Relaxed structures from a DFT study of an ordered alloy with O on 1 of 16 Si sites in Si (Fd-3m); neutral Si15O cell of symmetry Imm2, in tension along [111]

They can include metastable forms, forms that only their symmetry keeps from distorting, and reference structures, such as a clean host or a free molecule. Many lattices were held, and may come from another functional.

The crystal with its guest (Si15O), relaxed in r2SCAN with its tensile strain held at 1% and its other strains free:
{"group": "Cm", "cell": {"a": 13.451, "b": 7.475, "c": 7.735, "beta": 124.46}, "sites": [["O", "2a", 0.0523, 0, 0.0524], ["Si", "2a", 0.0008, 0.5, 0.5006], ["Si", "2a", 0.0093, 0.5, 0.0088], ["Si", "2a", 0.0148, 0, 0.515], ["Si", "2a", 0.337, 0.5, 0.4962], ["Si", "2a", 0.339, 0.5, 0.1789], ["Si", "2a", 0.383, 0, 0.6383], ["Si", "2a", 0.3833, 0, 0.1291], ["Si", "4b", 0.1193, 0.2038, 0.1197], ["Si", "4b", 0.1324, 0.256, 0.6334], ["Si", "4b", 0.2461, 0.2371, 0.4891], ["Si", "4b", 0.2472, 0.238, 0.0033]]}

The crystal with its guest (Si15O), relaxed in r2SCAN with its tensile strain held at 2.5% and its other strains free:
{"group": "Cm", "cell": {"a": 13.416, "b": 7.457, "c": 7.8, "beta": 123.92}, "sites": [["O", "2a", 0.0529, 0, 0.0533], ["Si", "2a", 0.0009, 0.5, 0.5003], ["Si", "2a", 0.0083, 0.5, 0.0071], ["Si", "2a", 0.0146, 0, 0.5153], ["Si", "2a", 0.3351, 0.5, 0.4917], ["Si", "2a", 0.3404, 0.5, 0.1809], ["Si", "2a", 0.3829, 0, 0.6385], ["Si", "2a", 0.3837, 0, 0.1306], ["Si", "4b", 0.1197, 0.2041, 0.1206], ["Si", "4b", 0.1329, 0.2559, 0.6352], ["Si", "4b", 0.245, 0.2362, 0.4871], ["Si", "4b", 0.2477, 0.2388, 0.0034]]}

The crystal with its guest (Si15O), relaxed in r2SCAN with its tensile strain held at 5% and its other strains free:
{"group": "Cm", "cell": {"a": 13.372, "b": 7.429, "c": 7.914, "beta": 123.1}, "sites": [["O", "2a", 0.054, 0, 0.0555], ["Si", "2a", 0.001, 0.5, 0.4999], ["Si", "2a", 0.0069, 0.5, 0.005], ["Si", "2a", 0.0142, 0, 0.5149], ["Si", "2a", 0.3326, 0.5, 0.485], ["Si", "2a", 0.3423, 0.5, 0.1834], ["Si", "2a", 0.3827, 0, 0.6385], ["Si", "2a", 0.384, 0, 0.1326], ["Si", "4b", 0.1205, 0.2047, 0.1225], ["Si", "4b", 0.1334, 0.2558, 0.6372], ["Si", "4b", 0.2436, 0.2352, 0.4845], ["Si", "4b", 0.2483, 0.2397, 0.0034]]}

The crystal with its guest (Si15O), relaxed in r2SCAN with its tensile strain held at 7.5% and its other strains free:
{"group": "Cm", "cell": {"a": 13.335, "b": 7.404, "c": 8.029, "beta": 122.29}, "sites": [["O", "2a", 0.0553, 0, 0.0589], ["Si", "2a", 0.0011, 0.5, 0.4998], ["Si", "2a", 0.0057, 0.5, 0.0035], ["Si", "2a", 0.014, 0, 0.5137], ["Si", "2a", 0.3305, 0.5, 0.4788], ["Si", "2a", 0.3434, 0.5, 0.1854], ["Si", "2a", 0.3824, 0, 0.6382], ["Si", "2a", 0.3842, 0, 0.134], ["Si", "4b", 0.1213, 0.2053, 0.1246], ["Si", "4b", 0.1337, 0.2556, 0.6384], ["Si", "4b", 0.2425, 0.2343, 0.4825], ["Si", "4b", 0.2488, 0.2404, 0.0035]]}

The crystal with its guest (Si15O), relaxed in r2SCAN with its tensile strain held at 10% and its other strains free:
{"group": "Cm", "cell": {"a": 13.304, "b": 7.383, "c": 8.15, "beta": 121.56}, "sites": [["O", "2a", 0.0566, 0, 0.0628], ["Si", "2a", 0.0013, 0.5, 0.4999], ["Si", "2a", 0.0048, 0.5, 0.003], ["Si", "2a", 0.0138, 0, 0.5123], ["Si", "2a", 0.3289, 0.5, 0.4732], ["Si", "2a", 0.3441, 0.5, 0.187], ["Si", "2a", 0.3821, 0, 0.6376], ["Si", "2a", 0.3841, 0, 0.1348], ["Si", "4b", 0.122, 0.2059, 0.1263], ["Si", "4b", 0.1339, 0.2554, 0.6389], ["Si", "4b", 0.2415, 0.2337, 0.4806], ["Si", "4b", 0.2493, 0.241, 0.0041]]}

The crystal with its guest (Si15O), relaxed in r2SCAN with its tensile strain held at 12.5% and its other strains free:
{"group": "Cm", "cell": {"a": 13.277, "b": 7.367, "c": 8.267, "beta": 120.78}, "sites": [["O", "2a", 0.0581, 0, 0.0663], ["Si", "2a", 0.0015, 0.5, 0.5001], ["Si", "2a", 0.0044, 0.5, 0.0028], ["Si", "2a", 0.0135, 0, 0.5114], ["Si", "2a", 0.3273, 0.5, 0.4682], ["Si", "2a", 0.3451, 0.5, 0.1887], ["Si", "2a", 0.3813, 0, 0.636], ["Si", "2a", 0.384, 0, 0.1353], ["Si", "4b", 0.1227, 0.2065, 0.1283], ["Si", "4b", 0.1336, 0.2552, 0.6384], ["Si", "4b", 0.2407, 0.2331, 0.4788], ["Si", "4b", 0.2501, 0.2417, 0.0053]]}

The crystal with its guest (Si15O), relaxed in r2SCAN with its tensile strain held at 15% and its other strains free:
{"group": "Cm", "cell": {"a": 13.262, "b": 7.353, "c": 8.391, "beta": 120.1}, "sites": [["O", "2a", 0.0595, 0, 0.0701], ["Si", "2a", 0.0016, 0.5, 0.5], ["Si", "2a", 0.0042, 0.5, 0.0039], ["Si", "2a", 0.0132, 0, 0.5106], ["Si", "2a", 0.326, 0.5, 0.4636], ["Si", "2a", 0.3459, 0.5, 0.1903], ["Si", "2a", 0.3804, 0, 0.6339], ["Si", "2a", 0.3837, 0, 0.1351], ["Si", "4b", 0.1233, 0.207, 0.1298], ["Si", "4b", 0.1333, 0.2551, 0.6374], ["Si", "4b", 0.2397, 0.2326, 0.4767], ["Si", "4b", 0.251, 0.2422, 0.0076]]}

The crystal with its guest (Si15O), relaxed in r2SCAN with its tensile strain held at 20% and its other strains free:
{"group": "Cm", "cell": {"a": 13.261, "b": 7.326, "c": 8.636, "beta": 118.72}, "sites": [["O", "2a", 0.0624, 0, 0.0792], ["Si", "2a", 0.0008, 0.5, 0.4974], ["Si", "2a", 0.0069, 0.5, 0.0118], ["Si", "2a", 0.0118, 0, 0.5056], ["Si", "2a", 0.3246, 0.5, 0.4577], ["Si", "2a", 0.3472, 0.5, 0.1946], ["Si", "2a", 0.3769, 0, 0.6241], ["Si", "2a", 0.384, 0, 0.1369], ["Si", "4b", 0.1253, 0.2076, 0.1357], ["Si", "4b", 0.1302, 0.255, 0.6278], ["Si", "4b", 0.2379, 0.2322, 0.4719], ["Si", "4b", 0.2538, 0.2432, 0.016]]}

The crystal with its guest (Si15O), relaxed in r2SCAN with its tensile strain held at 22.5% and its other strains free:
{"group": "Cm", "cell": {"a": 13.287, "b": 7.333, "c": 8.773, "beta": 118.21}, "sites": [["O", "2a", 0.0646, 0, 0.0861], ["Si", "2a", 0.01, 0, 0.5012], ["Si", "2a", 0.0117, 0.5, 0.0235], ["Si", "2a", 0.324, 0.5, 0.4567], ["Si", "2a", 0.3481, 0.5, 0.1986], ["Si", "2a", 0.3731, 0, 0.6126], ["Si", "2a", 0.386, 0, 0.1412], ["Si", "2a", 0.4981, 0, 0.4902], ["Si", "4b", 0.126, 0.2556, 0.6157], ["Si", "4b", 0.127, 0.2075, 0.1403], ["Si", "4b", 0.2364, 0.2325, 0.4675], ["Si", "4b", 0.2575, 0.243, 0.0266]]}

The crystal with its guest (Si15O), relaxed in r2SCAN with its tensile strain held at 17.5% and its other strains free:
{"group": "Cm", "cell": {"a": 13.255, "b": 7.343, "c": 8.512, "beta": 119.39}, "sites": [["O", "2a", 0.0611, 0, 0.075], ["Si", "2a", 0.0014, 0.5, 0.4991], ["Si", "2a", 0.0053, 0.5, 0.0071], ["Si", "2a", 0.0126, 0, 0.5081], ["Si", "2a", 0.3251, 0.5, 0.4602], ["Si", "2a", 0.3463, 0.5, 0.1921], ["Si", "2a", 0.3788, 0, 0.6295], ["Si", "2a", 0.3838, 0, 0.136], ["Si", "4b", 0.1244, 0.2074, 0.1329], ["Si", "4b", 0.1318, 0.255, 0.633], ["Si", "4b", 0.2391, 0.2324, 0.4748], ["Si", "4b", 0.2522, 0.2426, 0.0109]]}

The crystal with its guest (Si15O), relaxed in PBEsol with its tensile strain held at 1% and its other strains free:
{"group": "Cm", "cell": {"a": 13.408, "b": 7.476, "c": 7.728, "beta": 124.55}, "sites": [["O", "2a", 0.0487, 0, 0.049], ["Si", "2a", 0.014, 0, 0.5141], ["Si", "2a", 0.0148, 0.5, 0.0142], ["Si", "2a", 0.3353, 0.5, 0.4954], ["Si", "2a", 0.3373, 0.5, 0.1763], ["Si", "2a", 0.385, 0, 0.643], ["Si", "2a", 0.3853, 0, 0.1285], ["Si", "2a", 0.4998, 0, 0.4996], ["Si", "4b", 0.1194, 0.2025, 0.1198], ["Si", "4b", 0.1319, 0.2563, 0.6329], ["Si", "4b", 0.2462, 0.2352, 0.4899], ["Si", "4b", 0.2472, 0.2363, 0.0026]]}

The crystal with its guest (Si15O), relaxed in PBEsol with its tensile strain held at 2.5% and its other strains free:
{"group": "Cm", "cell": {"a": 13.375, "b": 7.455, "c": 7.793, "beta": 124.01}, "sites": [["O", "2a", 0.0494, 0, 0.05], ["Si", "2a", 0, 0.5, 0.4992], ["Si", "2a", 0.0134, 0.5, 0.0122], ["Si", "2a", 0.0138, 0, 0.5145], ["Si", "2a", 0.3331, 0.5, 0.4901], ["Si", "2a", 0.3391, 0.5, 0.1782], ["Si", "2a", 0.385, 0, 0.643], ["Si", "2a", 0.3855, 0, 0.1302], ["Si", "4b", 0.1199, 0.2029, 0.121], ["Si", "4b", 0.1324, 0.2561, 0.6349], ["Si", "4b", 0.2451, 0.2342, 0.488], ["Si", "4b", 0.2477, 0.2371, 0.0025]]}

The crystal with its guest (Si15O), relaxed in PBEsol with its tensile strain held at 5% and its other strains free:
{"group": "Cm", "cell": {"a": 13.325, "b": 7.422, "c": 7.906, "beta": 123.17}, "sites": [["O", "2a", 0.0507, 0, 0.0525], ["Si", "2a", 0.0003, 0.5, 0.4988], ["Si", "2a", 0.0114, 0.5, 0.0096], ["Si", "2a", 0.0133, 0, 0.5144], ["Si", "2a", 0.33, 0.5, 0.4823], ["Si", "2a", 0.3414, 0.5, 0.1809], ["Si", "2a", 0.385, 0, 0.6429], ["Si", "2a", 0.3857, 0, 0.1327], ["Si", "4b", 0.1207, 0.2037, 0.1231], ["Si", "4b", 0.1332, 0.2558, 0.6374], ["Si", "4b", 0.2435, 0.2328, 0.4852], ["Si", "4b", 0.2482, 0.2383, 0.0024]]}

The crystal with its guest (Si15O), relaxed in PBEsol with its tensile strain held at 7.5% and its other strains free:
{"group": "Cm", "cell": {"a": 13.279, "b": 7.396, "c": 8.017, "beta": 122.33}, "sites": [["O", "2a", 0.0522, 0, 0.0565], ["Si", "2a", 0.0007, 0.5, 0.4986], ["Si", "2a", 0.0098, 0.5, 0.0076], ["Si", "2a", 0.0129, 0, 0.5127], ["Si", "2a", 0.3279, 0.5, 0.4759], ["Si", "2a", 0.3426, 0.5, 0.1827], ["Si", "2a", 0.3849, 0, 0.6426], ["Si", "2a", 0.3858, 0, 0.1346], ["Si", "4b", 0.1216, 0.2045, 0.1254], ["Si", "4b", 0.1337, 0.2554, 0.6389], ["Si", "4b", 0.2425, 0.2317, 0.483], ["Si", "4b", 0.2486, 0.239, 0.0022]]}

The crystal with its guest (Si15O), relaxed in PBEsol with its tensile strain held at 10% and its other strains free:
{"group": "Cm", "cell": {"a": 13.248, "b": 7.367, "c": 8.135, "beta": 121.56}, "sites": [["O", "2a", 0.0534, 0, 0.0605], ["Si", "2a", 0.0009, 0.5, 0.4987], ["Si", "2a", 0.0089, 0.5, 0.007], ["Si", "2a", 0.0127, 0, 0.5104], ["Si", "2a", 0.3261, 0.5, 0.4695], ["Si", "2a", 0.3431, 0.5, 0.1839], ["Si", "2a", 0.3847, 0, 0.6423], ["Si", "2a", 0.3857, 0, 0.1356], ["Si", "4b", 0.1226, 0.205, 0.128], ["Si", "4b", 0.1338, 0.2551, 0.6393], ["Si", "4b", 0.2417, 0.2309, 0.4818], ["Si", "4b", 0.2488, 0.2395, 0.0022]]}

The crystal with its guest (Si15O), relaxed in PBEsol with its tensile strain held at 12.5% and its other strains free:
{"group": "Cm", "cell": {"a": 13.215, "b": 7.344, "c": 8.251, "beta": 120.78}, "sites": [["O", "2a", 0.0548, 0, 0.0643], ["Si", "2a", 0.0011, 0.5, 0.4984], ["Si", "2a", 0.0082, 0.5, 0.0066], ["Si", "2a", 0.0124, 0, 0.5094], ["Si", "2a", 0.3244, 0.5, 0.4645], ["Si", "2a", 0.344, 0.5, 0.1856], ["Si", "2a", 0.3842, 0, 0.6411], ["Si", "2a", 0.3856, 0, 0.1363], ["Si", "4b", 0.1234, 0.2058, 0.1298], ["Si", "4b", 0.1337, 0.2549, 0.6395], ["Si", "4b", 0.2407, 0.23, 0.4797], ["Si", "4b", 0.2495, 0.2402, 0.003]]}

The crystal with its guest (Si15O), relaxed in PBEsol with its tensile strain held at 15% and its other strains free:
{"group": "Cm", "cell": {"a": 13.194, "b": 7.321, "c": 8.367, "beta": 120.01}, "sites": [["O", "2a", 0.0563, 0, 0.0683], ["Si", "2a", 0.0012, 0.5, 0.4982], ["Si", "2a", 0.0077, 0.5, 0.007], ["Si", "2a", 0.0122, 0, 0.5083], ["Si", "2a", 0.3232, 0.5, 0.46], ["Si", "2a", 0.3448, 0.5, 0.1873], ["Si", "2a", 0.3834, 0, 0.6391], ["Si", "2a", 0.3852, 0, 0.1366], ["Si", "4b", 0.1241, 0.2065, 0.1318], ["Si", "4b", 0.1335, 0.2548, 0.6388], ["Si", "4b", 0.2397, 0.2292, 0.4778], ["Si", "4b", 0.2502, 0.2409, 0.0045]]}

The crystal with its guest (Si15O), relaxed in PBEsol with its tensile strain held at 17.5% and its other strains free:
{"group": "Cm", "cell": {"a": 13.178, "b": 7.297, "c": 8.482, "beta": 119.22}, "sites": [["O", "2a", 0.0577, 0, 0.0728], ["Si", "2a", 0.0011, 0.5, 0.4975], ["Si", "2a", 0.0079, 0.5, 0.0086], ["Si", "2a", 0.012, 0, 0.5067], ["Si", "2a", 0.3225, 0.5, 0.4564], ["Si", "2a", 0.3454, 0.5, 0.1887], ["Si", "2a", 0.3824, 0, 0.6366], ["Si", "2a", 0.3848, 0, 0.1366], ["Si", "4b", 0.1248, 0.2073, 0.1338], ["Si", "4b", 0.1331, 0.2547, 0.6371], ["Si", "4b", 0.2388, 0.2285, 0.4757], ["Si", "4b", 0.2511, 0.2415, 0.0066]]}

The crystal with its guest (Si15O), relaxed in PBEsol with its tensile strain held at 20% and its other strains free:
{"group": "Cm", "cell": {"a": 13.167, "b": 7.268, "c": 8.604, "beta": 118.54}, "sites": [["O", "2a", 0.0588, 0, 0.0781], ["Si", "2a", 0.0002, 0.5, 0.4943], ["Si", "2a", 0.0098, 0.5, 0.0135], ["Si", "2a", 0.0112, 0, 0.5035], ["Si", "2a", 0.3217, 0.5, 0.4532], ["Si", "2a", 0.3458, 0.5, 0.1907], ["Si", "2a", 0.3809, 0, 0.6314], ["Si", "2a", 0.3854, 0, 0.1379], ["Si", "4b", 0.126, 0.2078, 0.1373], ["Si", "4b", 0.1316, 0.2549, 0.6327], ["Si", "4b", 0.2376, 0.2277, 0.4729], ["Si", "4b", 0.2525, 0.2417, 0.0108]]}

The crystal with its guest (Si15O), relaxed in PBEsol with its tensile strain held at 22.5% and its other strains free:
{"group": "Cm", "cell": {"a": 13.189, "b": 7.241, "c": 8.729, "beta": 117.89}, "sites": [["O", "2a", 0.0599, 0, 0.083], ["Si", "2a", 0.0101, 0, 0.4996], ["Si", "2a", 0.0132, 0.5, 0.0223], ["Si", "2a", 0.3214, 0.5, 0.4513], ["Si", "2a", 0.3463, 0.5, 0.1936], ["Si", "2a", 0.3783, 0, 0.6234], ["Si", "2a", 0.3867, 0, 0.1409], ["Si", "2a", 0.4983, 0, 0.4893], ["Si", "4b", 0.1271, 0.2079, 0.1408], ["Si", "4b", 0.1296, 0.2556, 0.6256], ["Si", "4b", 0.2361, 0.2272, 0.469], ["Si", "4b", 0.2548, 0.2412, 0.018]]}

The crystal with its guest (Si15O), relaxed in PBEsol with its tensile strain held at 18.55% and its other strains free:
{"group": "Cm", "cell": {"a": 13.179, "b": 7.284, "c": 8.534, "beta": 118.95}, "sites": [["O", "2a", 0.0581, 0, 0.0751], ["Si", "2a", 0.0008, 0.5, 0.4961], ["Si", "2a", 0.0088, 0.5, 0.0109], ["Si", "2a", 0.0114, 0, 0.5049], ["Si", "2a", 0.3221, 0.5, 0.4548], ["Si", "2a", 0.3453, 0.5, 0.1892], ["Si", "2a", 0.3819, 0, 0.6344], ["Si", "2a", 0.385, 0, 0.1372], ["Si", "4b", 0.1255, 0.2074, 0.1356], ["Si", "4b", 0.1324, 0.2546, 0.6352], ["Si", "4b", 0.2384, 0.2281, 0.4748], ["Si", "4b", 0.2516, 0.2414, 0.0082]]}

The crystal with its guest (Si15O), relaxed in RPBE with its tensile strain held at 1% and its other strains free:
{"group": "Cm", "cell": {"a": 13.615, "b": 7.556, "c": 7.835, "beta": 124.49}, "sites": [["O", "2a", 0.0531, 0, 0.0535], ["Si", "2a", 0.0009, 0.5, 0.5006], ["Si", "2a", 0.0116, 0.5, 0.0112], ["Si", "2a", 0.0125, 0, 0.5126], ["Si", "2a", 0.3343, 0.5, 0.4923], ["Si", "2a", 0.3362, 0.5, 0.1773], ["Si", "2a", 0.3841, 0, 0.6403], ["Si", "2a", 0.3843, 0, 0.1291], ["Si", "4b", 0.1213, 0.2036, 0.1218], ["Si", "4b", 0.1315, 0.2548, 0.6323], ["Si", "4b", 0.2463, 0.2361, 0.4902], ["Si", "4b", 0.2472, 0.237, 0.0024]]}

The crystal with its guest (Si15O), relaxed in RPBE with its tensile strain held at 2.5% and its other strains free:
{"group": "Cm", "cell": {"a": 13.587, "b": 7.537, "c": 7.902, "beta": 123.96}, "sites": [["O", "2a", 0.0538, 0, 0.0547], ["Si", "2a", 0.0009, 0.5, 0.5002], ["Si", "2a", 0.0106, 0.5, 0.0096], ["Si", "2a", 0.0123, 0, 0.5125], ["Si", "2a", 0.3327, 0.5, 0.488], ["Si", "2a", 0.3375, 0.5, 0.179], ["Si", "2a", 0.3841, 0, 0.6405], ["Si", "2a", 0.3845, 0, 0.1305], ["Si", "4b", 0.1218, 0.204, 0.1229], ["Si", "4b", 0.1319, 0.2548, 0.6339], ["Si", "4b", 0.2453, 0.2353, 0.4885], ["Si", "4b", 0.2475, 0.2377, 0.0023]]}

The crystal with its guest (Si15O), relaxed in RPBE with its tensile strain held at 5% and its other strains free:
{"group": "Cm", "cell": {"a": 13.546, "b": 7.509, "c": 8.016, "beta": 123.13}, "sites": [["O", "2a", 0.055, 0, 0.0574], ["Si", "2a", 0.001, 0.5, 0.4999], ["Si", "2a", 0.009, 0.5, 0.0074], ["Si", "2a", 0.012, 0, 0.5119], ["Si", "2a", 0.3303, 0.5, 0.4816], ["Si", "2a", 0.3393, 0.5, 0.1815], ["Si", "2a", 0.3839, 0, 0.6402], ["Si", "2a", 0.3847, 0, 0.1324], ["Si", "4b", 0.1226, 0.2046, 0.125], ["Si", "4b", 0.1323, 0.2545, 0.6357], ["Si", "4b", 0.244, 0.2342, 0.4861], ["Si", "4b", 0.248, 0.2386, 0.0022]]}

The crystal with its guest (Si15O), relaxed in RPBE with its tensile strain held at 7.5% and its other strains free:
{"group": "Cm", "cell": {"a": 13.508, "b": 7.485, "c": 8.135, "beta": 122.35}, "sites": [["O", "2a", 0.0562, 0, 0.0608], ["Si", "2a", 0.0012, 0.5, 0.4996], ["Si", "2a", 0.0076, 0.5, 0.0059], ["Si", "2a", 0.0117, 0, 0.5108], ["Si", "2a", 0.3286, 0.5, 0.4762], ["Si", "2a", 0.3404, 0.5, 0.1836], ["Si", "2a", 0.3836, 0, 0.6396], ["Si", "2a", 0.3848, 0, 0.1337], ["Si", "4b", 0.1234, 0.2052, 0.1269], ["Si", "4b", 0.1327, 0.2544, 0.6369], ["Si", "4b", 0.2429, 0.2335, 0.4838], ["Si", "4b", 0.2485, 0.2394, 0.0025]]}

The crystal with its guest (Si15O), relaxed in RPBE with its tensile strain held at 10% and its other strains free:
{"group": "Cm", "cell": {"a": 13.48, "b": 7.467, "c": 8.256, "beta": 121.6}, "sites": [["O", "2a", 0.0575, 0, 0.0644], ["Si", "2a", 0.0014, 0.5, 0.4997], ["Si", "2a", 0.0069, 0.5, 0.0053], ["Si", "2a", 0.0116, 0, 0.5095], ["Si", "2a", 0.3272, 0.5, 0.4712], ["Si", "2a", 0.3411, 0.5, 0.1854], ["Si", "2a", 0.383, 0, 0.6386], ["Si", "2a", 0.3847, 0, 0.1343], ["Si", "4b", 0.124, 0.2057, 0.1286], ["Si", "4b", 0.1328, 0.2542, 0.6372], ["Si", "4b", 0.242, 0.2329, 0.4817], ["Si", "4b", 0.2491, 0.24, 0.0033]]}

The crystal with its guest (Si15O), relaxed in RPBE with its tensile strain held at 12.5% and its other strains free:
{"group": "Cm", "cell": {"a": 13.46, "b": 7.451, "c": 8.379, "beta": 120.87}, "sites": [["O", "2a", 0.0589, 0, 0.0685], ["Si", "2a", 0.0016, 0.5, 0.4998], ["Si", "2a", 0.0063, 0.5, 0.0053], ["Si", "2a", 0.0115, 0, 0.508], ["Si", "2a", 0.3261, 0.5, 0.467], ["Si", "2a", 0.3415, 0.5, 0.187], ["Si", "2a", 0.3823, 0, 0.637], ["Si", "2a", 0.3844, 0, 0.1346], ["Si", "4b", 0.1248, 0.2063, 0.1305], ["Si", "4b", 0.1325, 0.2541, 0.6365], ["Si", "4b", 0.2413, 0.2324, 0.48], ["Si", "4b", 0.2497, 0.2405, 0.0045]]}

The crystal with its guest (Si15O), relaxed in RPBE with its tensile strain held at 15% and its other strains free:
{"group": "Cm", "cell": {"a": 13.453, "b": 7.438, "c": 8.503, "beta": 120.17}, "sites": [["O", "2a", 0.0606, 0, 0.0727], ["Si", "2a", 0.0017, 0.5, 0.5002], ["Si", "2a", 0.0063, 0.5, 0.0065], ["Si", "2a", 0.0113, 0, 0.5069], ["Si", "2a", 0.3247, 0.5, 0.4619], ["Si", "2a", 0.342, 0.5, 0.1882], ["Si", "2a", 0.3813, 0, 0.6347], ["Si", "2a", 0.3841, 0, 0.1344], ["Si", "4b", 0.1256, 0.2068, 0.1328], ["Si", "4b", 0.1318, 0.2538, 0.6345], ["Si", "4b", 0.2407, 0.232, 0.4787], ["Si", "4b", 0.2505, 0.241, 0.0064]]}

The crystal with its guest (Si15O), relaxed in RPBE with its tensile strain held at 20% and its other strains free:
{"group": "Cm", "cell": {"a": 13.454, "b": 7.412, "c": 8.762, "beta": 118.91}, "sites": [["O", "2a", 0.0636, 0, 0.0824], ["Si", "2a", 0.0092, 0, 0.5016], ["Si", "2a", 0.0098, 0.5, 0.0166], ["Si", "2a", 0.323, 0.5, 0.4567], ["Si", "2a", 0.3441, 0.5, 0.1937], ["Si", "2a", 0.3775, 0, 0.6229], ["Si", "2a", 0.3854, 0, 0.1382], ["Si", "2a", 0.4997, 0, 0.4939], ["Si", "4b", 0.1278, 0.2073, 0.1389], ["Si", "4b", 0.1282, 0.2541, 0.6231], ["Si", "4b", 0.2382, 0.2312, 0.4725], ["Si", "4b", 0.2544, 0.2418, 0.0175]]}

The crystal with its guest (Si15O), relaxed in RPBE with its tensile strain held at 18.75% and its other strains free:
{"group": "Cm", "cell": {"a": 13.448, "b": 7.421, "c": 8.695, "beta": 119.2}, "sites": [["O", "2a", 0.0629, 0, 0.08], ["Si", "2a", 0.0005, 0.5, 0.4961], ["Si", "2a", 0.0087, 0.5, 0.0136], ["Si", "2a", 0.0098, 0, 0.5032], ["Si", "2a", 0.3232, 0.5, 0.4574], ["Si", "2a", 0.3438, 0.5, 0.1923], ["Si", "2a", 0.3785, 0, 0.6261], ["Si", "2a", 0.385, 0, 0.1372], ["Si", "4b", 0.1272, 0.2073, 0.1372], ["Si", "4b", 0.1292, 0.254, 0.6264], ["Si", "4b", 0.2388, 0.2313, 0.474], ["Si", "4b", 0.2534, 0.2417, 0.0145]]}

The crystal with its guest (Si15O), relaxed in RPBE with its tensile strain held at 17.5% and its other strains free:
{"group": "Cm", "cell": {"a": 13.448, "b": 7.426, "c": 8.631, "beta": 119.52}, "sites": [["O", "2a", 0.0621, 0, 0.0774], ["Si", "2a", 0.001, 0.5, 0.4978], ["Si", "2a", 0.0077, 0.5, 0.0107], ["Si", "2a", 0.0104, 0, 0.5047], ["Si", "2a", 0.3239, 0.5, 0.4592], ["Si", "2a", 0.343, 0.5, 0.1908], ["Si", "2a", 0.3795, 0, 0.6293], ["Si", "2a", 0.3845, 0, 0.1359], ["Si", "4b", 0.1266, 0.2071, 0.1356], ["Si", "4b", 0.1303, 0.2539, 0.6297], ["Si", "4b", 0.2395, 0.2316, 0.4757], ["Si", "4b", 0.2522, 0.2415, 0.0112]]}
